Relaxed structures: P4/nmm BaZrN2(001) on I-42m Cu2CdGeSe4(001)

2 cells of BaZrN2(001) on 1 of Cu2CdGeSe4(001), with [1-10] along [100]; the film is strained by −2.3% and −2.3% in the plane and +2.8% along its normal. The learned potential PET-MAD placed the film on the substrate, for up to three pairs of terminations. DFT then relaxed up to 6 Å on each side of the interface, with the rest of the substrate held and the rest of the film rigid, and the same atoms of each slab alone.

The interface (12 Ba, 4 Cd, 8 Cu, 4 Ge, 24 N, 16 Se and 12 Zr atoms), relaxed in r2SCAN+rVV10:
80
Lattice="5.754 0 0 0 5.754 0 0 0 60.48" pbc="T T F"
Cu 2.879 0.012 7.264
Se 4.601 1.435 7.319
Se 1.166 4.33 7.317
Cd 2.874 2.876 8.772
Ge 5.753 5.752 8.845
Se 1.338 1.329 10.333
Se 4.413 4.424 10.333
Cu 2.877 0 11.582
Cu 0 2.877 11.582
Se 4.204 1.55 12.846
Se 1.55 4.204 12.846
Cd 0 0 14.342
Ge 2.877 2.877 14.342
Se 1.55 1.55 15.838
Se 4.204 4.204 15.838
Cu 2.877 0 17.101
Cu 0 2.877 17.101
Se 4.427 1.327 18.365
Se 1.327 4.427 18.365
Ge 0 0 19.86
Cd 2.877 2.877 19.86
Se 1.327 1.327 21.356
Se 4.427 4.427 21.356
Cu 2.877 0 22.608
Cu 5.753 2.876 22.619
Se 4.207 1.538 23.865
Se 1.546 4.215 23.865
Ge 2.874 2.875 25.347
Cd 5.749 5.749 25.377
Se 1.577 1.551 26.863
Se 4.169 4.197 26.867
Cu 5.743 2.864 28.137
Ba 2.87 2.861 29.733
Ba 0.012 5.738 29.723
N 5.739 2.855 30.035
N 2.831 5.728 30.174
Zr 5.737 2.856 32.081
Zr 2.856 5.732 32.123
N 1.406 1.43 32.882
N 4.312 1.432 32.87
N 1.405 4.28 32.878
N 4.31 4.28 32.876
Zr 2.859 2.855 33.642
Zr 5.734 5.733 33.642
N 2.857 2.854 35.645
N 5.734 5.731 35.645
Ba 5.735 2.857 35.882
Ba 2.858 5.734 35.882
Ba 2.858 2.857 38.45
Ba 5.735 5.734 38.45
N 5.733 2.852 38.686
N 2.856 5.729 38.686
Zr 5.733 2.853 40.693
Zr 2.856 5.73 40.693
N 1.418 1.415 41.462
N 4.295 1.415 41.465
N 1.418 4.292 41.465
N 4.295 4.292 41.462
Zr 2.857 2.854 42.237
Zr 5.734 5.731 42.237
N 2.857 2.854 44.243
N 5.734 5.731 44.243
Ba 5.735 2.857 44.48
Ba 2.858 5.734 44.48
Ba 2.858 2.857 47.048
Ba 5.735 5.734 47.048
N 5.733 2.852 47.284
N 2.856 5.729 47.284
Zr 5.735 2.852 49.288
Zr 2.858 5.729 49.288
N 1.421 1.411 50.044
N 4.296 1.411 50.043
N 1.419 4.289 50.043
N 4.298 4.288 50.044
Zr 2.858 2.852 50.821
Zr 5.735 5.729 50.821
N 2.858 2.844 52.81
N 5.735 5.721 52.81
Ba 5.744 2.858 53.236
Ba 2.867 5.735 53.236

The strained slab of P4/nmm BaZrN2(001) alone (12 Ba, 24 N and 12 Zr atoms), relaxed in r2SCAN+rVV10:
48
Lattice="5.754 0 0 0 5.754 0 0 0 38.4" pbc="T T F"
Ba 2.858 2.858 7.524
Ba 5.736 5.734 7.525
N 5.728 2.856 7.845
N 2.851 5.733 7.845
Zr 5.73 2.857 9.837
Zr 2.853 5.734 9.837
N 1.414 1.418 10.61
N 4.291 1.419 10.611
N 1.414 4.295 10.61
N 4.291 4.295 10.61
Zr 2.853 2.857 11.378
Zr 5.73 5.734 11.378
N 2.852 2.856 13.382
N 5.729 5.733 13.382
Ba 5.73 2.859 13.619
Ba 2.853 5.736 13.619
Ba 2.852 2.859 16.187
Ba 5.729 5.736 16.187
N 5.727 2.854 16.423
N 2.85 5.731 16.423
Zr 5.728 2.855 18.43
Zr 2.851 5.732 18.43
N 1.412 1.417 19.199
N 4.289 1.417 19.202
N 1.412 4.294 19.202
N 4.289 4.293 19.199
Zr 2.851 2.856 19.974
Zr 5.728 5.733 19.974
N 2.852 2.856 21.98
N 5.729 5.733 21.98
Ba 5.73 2.859 22.217
Ba 2.853 5.736 22.217
Ba 2.852 2.859 24.785
Ba 5.729 5.736 24.785
N 5.727 2.854 25.021
N 2.85 5.731 25.021
Zr 5.729 2.854 27.025
Zr 2.852 5.731 27.025
N 1.416 1.413 27.781
N 4.29 1.413 27.78
N 1.413 4.29 27.78
N 4.293 4.29 27.781
Zr 2.852 2.854 28.558
Zr 5.729 5.731 28.558
N 2.852 2.846 30.547
N 5.729 5.723 30.547
Ba 5.739 2.86 30.973
Ba 2.862 5.737 30.973
